Relaxed structures from a DFT study of the reaction H* + H* → H2(g) (recombinative desorption) at neighbouring atoms of two dimers in one row (Si-H and Si-H) on otherwise clean Si(001)-2×1, with one As atom as the first atom's partner in its dimer

They can include metastable forms and reference structures, such as a clean host or a free molecule. Learned potentials proposed many of the starting structures, and made any amorphous part.

A slab (AsH34Si111, net moment 1 μB), relaxed in r2SCAN+rVV10 with the first 64 atoms held:
146
Lattice="15.3748 0 0 0 15.3748 0 0 0 22.5" pbc="T T F"
H 1.922 0.789 6
H 5.766 0.789 6
H 9.609 0.789 6
H 13.453 0.789 6
H 1.922 3.055 6
H 5.766 3.055 6
H 9.609 3.055 6
H 13.453 3.055 6
H 1.922 4.633 6
H 5.766 4.633 6
H 9.609 4.633 6
H 13.453 4.633 6
H 1.922 6.899 6
H 5.766 6.899 6
H 9.609 6.899 6
H 13.453 6.899 6
H 1.922 8.476 6
H 5.766 8.476 6
H 9.609 8.476 6
H 13.453 8.476 6
H 1.922 10.742 6
H 5.766 10.742 6
H 9.609 10.742 6
H 13.453 10.742 6
H 1.922 12.32 6
H 5.766 12.32 6
H 9.609 12.32 6
H 13.453 12.32 6
H 1.922 14.586 6
H 5.766 14.586 6
H 9.609 14.586 6
H 13.453 14.586 6
Si 1.922 1.922 6.968
Si 5.766 1.922 6.968
Si 9.609 1.922 6.968
Si 13.453 1.922 6.968
Si 1.922 5.766 6.968
Si 5.766 5.766 6.968
Si 9.609 5.766 6.968
Si 13.453 5.766 6.968
Si 1.922 9.609 6.968
Si 5.766 9.609 6.968
Si 9.609 9.609 6.968
Si 13.453 9.609 6.968
Si 1.922 13.453 6.968
Si 5.766 13.453 6.968
Si 9.609 13.453 6.968
Si 13.453 13.453 6.968
Si 0 1.922 8.327
Si 3.844 1.922 8.327
Si 7.687 1.922 8.327
Si 11.531 1.922 8.327
Si 0 5.766 8.327
Si 3.844 5.766 8.327
Si 7.687 5.766 8.327
Si 11.531 5.766 8.327
Si 0 9.609 8.327
Si 3.844 9.609 8.327
Si 7.687 9.609 8.327
Si 11.531 9.609 8.327
Si 0 13.453 8.327
Si 3.844 13.453 8.327
Si 7.687 13.453 8.327
Si 11.531 13.453 8.327
Si 3.904 0.002 9.678
Si 7.674 0 9.687
Si 15.354 0 9.687
Si 3.866 3.845 9.69
Si 7.628 3.844 9.686
Si 11.548 3.842 9.685
Si 15.312 3.844 9.683
Si 3.903 7.686 9.679
Si 7.657 7.687 9.675
Si 11.585 7.689 9.681
Si 15.359 7.687 9.682
Si 3.865 11.53 9.687
Si 7.637 11.53 9.686
Si 11.557 11.531 9.681
Si 15.314 11.53 9.682
Si 11.585 15.373 9.689
Si 1.951 0.001 10.938
Si 1.893 3.844 10.94
Si 9.584 3.839 10.947
Si 1.951 7.686 10.941
Si 9.62 7.692 10.928
Si 1.894 11.53 10.94
Si 9.599 11.527 10.943
Si 9.633 15.367 10.963
Si 5.79 0.009 11.132
Si 13.476 -0.001 11.146
Si 13.424 3.843 11.141
Si 5.786 7.681 11.135
Si 13.479 7.688 11.131
Si 5.748 11.526 11.141
Si 13.429 11.532 11.143
Si 5.745 3.85 11.152
Si 9.576 5.774 12.239
Si 9.602 9.606 12.25
Si 1.924 1.922 12.266
Si 9.609 1.921 12.285
Si 1.923 5.765 12.269
Si 1.922 9.608 12.267
Si 9.641 13.435 12.277
Si 1.923 13.454 12.265
Si 13.458 5.774 12.543
Si 5.767 9.598 12.543
Si 13.456 9.6 12.544
Si 5.753 13.462 12.53
Si 5.769 1.923 12.555
Si 13.453 1.924 12.553
Si 5.783 5.772 12.566
Si 13.451 13.452 12.556
Si 11.396 5.855 13.738
Si 11.4 9.559 13.744
Si 3.737 1.818 13.803
Si 11.429 1.828 13.815
Si 0.109 2.029 13.802
Si 7.792 2.039 13.823
Si 0.107 5.658 13.806
Si 7.835 5.715 13.8
Si 3.743 5.876 13.803
Si 3.741 9.499 13.8
Si 7.815 9.605 13.765
Si 0.106 9.715 13.802
Si 0.108 13.345 13.799
Si 7.787 13.421 13.76
Si 11.425 13.504 13.808
Si 3.737 13.567 13.801
Si 0.994 -0.001 14.535
Si 8.717 0.033 14.543
Si 2.855 3.849 14.538
Si 0.992 7.688 14.539
Si 2.86 11.532 14.53
Si 10.513 3.845 14.551
Si 10.827 11.515 14.91
Si 8.464 7.676 14.954
Si 8.44 11.519 14.992
Si 8.299 3.875 15.238
As 10.914 7.695 15.207
Si 10.931 15.36 15.231
Si 3.217 0.004 15.264
Si 0.63 3.842 15.263
Si 3.216 7.689 15.263
Si 0.637 11.531 15.256
H 7.976 7.696 16.363
H 7.893 11.531 16.378

A slab (AsH32Si111, net moment 1 μB), relaxed in r2SCAN+rVV10 with the first 64 atoms held:
144
Lattice="15.3748 0 0 0 15.3748 0 0 0 22.5" pbc="T T F"
H 1.922 0.789 6
H 5.766 0.789 6
H 9.609 0.789 6
H 13.453 0.789 6
H 1.922 3.055 6
H 5.766 3.055 6
H 9.609 3.055 6
H 13.453 3.055 6
H 1.922 4.633 6
H 5.766 4.633 6
H 9.609 4.633 6
H 13.453 4.633 6
H 1.922 6.899 6
H 5.766 6.899 6
H 9.609 6.899 6
H 13.453 6.899 6
H 1.922 8.476 6
H 5.766 8.476 6
H 9.609 8.476 6
H 13.453 8.476 6
H 1.922 10.742 6
H 5.766 10.742 6
H 9.609 10.742 6
H 13.453 10.742 6
H 1.922 12.32 6
H 5.766 12.32 6
H 9.609 12.32 6
H 13.453 12.32 6
H 1.922 14.586 6
H 5.766 14.586 6
H 9.609 14.586 6
H 13.453 14.586 6
Si 1.922 1.922 6.968
Si 5.766 1.922 6.968
Si 9.609 1.922 6.968
Si 13.453 1.922 6.968
Si 1.922 5.766 6.968
Si 5.766 5.766 6.968
Si 9.609 5.766 6.968
Si 13.453 5.766 6.968
Si 1.922 9.609 6.968
Si 5.766 9.609 6.968
Si 9.609 9.609 6.968
Si 13.453 9.609 6.968
Si 1.922 13.453 6.968
Si 5.766 13.453 6.968
Si 9.609 13.453 6.968
Si 13.453 13.453 6.968
Si 0 1.922 8.327
Si 3.844 1.922 8.327
Si 7.687 1.922 8.327
Si 11.531 1.922 8.327
Si 0 5.766 8.327
Si 3.844 5.766 8.327
Si 7.687 5.766 8.327
Si 11.531 5.766 8.327
Si 0 9.609 8.327
Si 3.844 9.609 8.327
Si 7.687 9.609 8.327
Si 11.531 9.609 8.327
Si 0 13.453 8.327
Si 3.844 13.453 8.327
Si 7.687 13.453 8.327
Si 11.531 13.453 8.327
Si 3.903 0.002 9.678
Si 7.672 0.002 9.682
Si 11.592 0 9.682
Si 15.355 0 9.686
Si 3.865 3.844 9.688
Si 7.631 3.844 9.687
Si 11.55 3.842 9.684
Si 15.314 3.844 9.681
Si 3.901 7.686 9.68
Si 7.655 7.686 9.673
Si 11.583 7.688 9.682
Si 15.356 7.687 9.683
Si 3.865 11.53 9.688
Si 7.643 11.53 9.693
Si 11.551 11.531 9.687
Si 15.31 11.531 9.684
Si 1.951 0 10.939
Si 9.636 0 10.941
Si 1.893 3.844 10.941
Si 9.588 3.839 10.949
Si 1.949 7.687 10.941
Si 9.614 7.693 10.925
Si 1.892 11.531 10.94
Si 9.598 11.528 10.966
Si 5.79 0.008 11.13
Si 13.478 -0.001 11.144
Si 5.744 3.847 11.148
Si 13.426 3.841 11.139
Si 5.785 7.681 11.135
Si 13.477 7.688 11.133
Si 5.748 11.528 11.144
Si 13.425 11.532 11.148
Si 9.577 5.777 12.238
Si 1.924 1.921 12.267
Si 9.617 1.917 12.275
Si 1.922 5.765 12.269
Si 1.918 9.609 12.267
Si 9.602 9.594 12.268
Si 1.921 13.453 12.266
Si 9.645 13.46 12.272
Si 13.46 5.769 12.541
Si 5.753 9.598 12.544
Si 5.748 13.464 12.534
Si 5.768 1.92 12.552
Si 13.454 1.924 12.552
Si 5.775 5.77 12.559
Si 13.455 9.598 12.551
Si 13.45 13.456 12.56
Si 11.398 5.844 13.734
Si 3.739 1.814 13.803
Si 11.431 1.818 13.815
Si 0.109 2.027 13.803
Si 7.796 2.029 13.809
Si 0.107 5.656 13.807
Si 7.822 5.69 13.788
Si 3.74 5.875 13.803
Si 3.731 9.497 13.803
Si 11.402 9.531 13.758
Si 7.79 9.596 13.778
Si 0.106 9.715 13.805
Si 0.107 13.345 13.802
Si 7.784 13.443 13.762
Si 11.423 13.548 13.811
Si 3.733 13.566 13.804
Si 2.861 3.845 14.538
Si 10.511 3.834 14.537
Si 0.991 7.686 14.539
Si 2.854 11.532 14.533
Si 0.993 15.373 14.539
Si 8.73 0.038 14.552
Si 10.776 11.527 14.807
Si 8.475 7.655 14.886
Si 8.473 11.528 14.901
Si 8.298 3.859 15.229
As 10.9 7.672 15.22
Si 3.217 0.003 15.266
Si 10.946 0 15.272
Si 0.636 3.84 15.26
Si 3.214 7.686 15.265
Si 0.632 11.532 15.261
